Relaxed crystal structures

Sr2VN3 (C2/c), relaxed in r2SCAN:
{"group": "C2/c", "cell": {"a": 5.703, "b": 10.988, "c": 12.296, "beta": 90.75}, "sites": [["Sr", "8f", 0.2456, 0.1109, 0.4228], ["Sr", "8f", 0.2462, 0.1973, 0.8539], ["V", "8f", 0.2448, 0.4978, 0.3359], ["N", "4e", 0, 0.0238, 0.25], ["N", "4e", 0, 0.5517, 0.25], ["N", "8f", 0.224, 0.34, 0.3666], ["N", "8f", 0.2394, 0.0894, 0.0466]]}
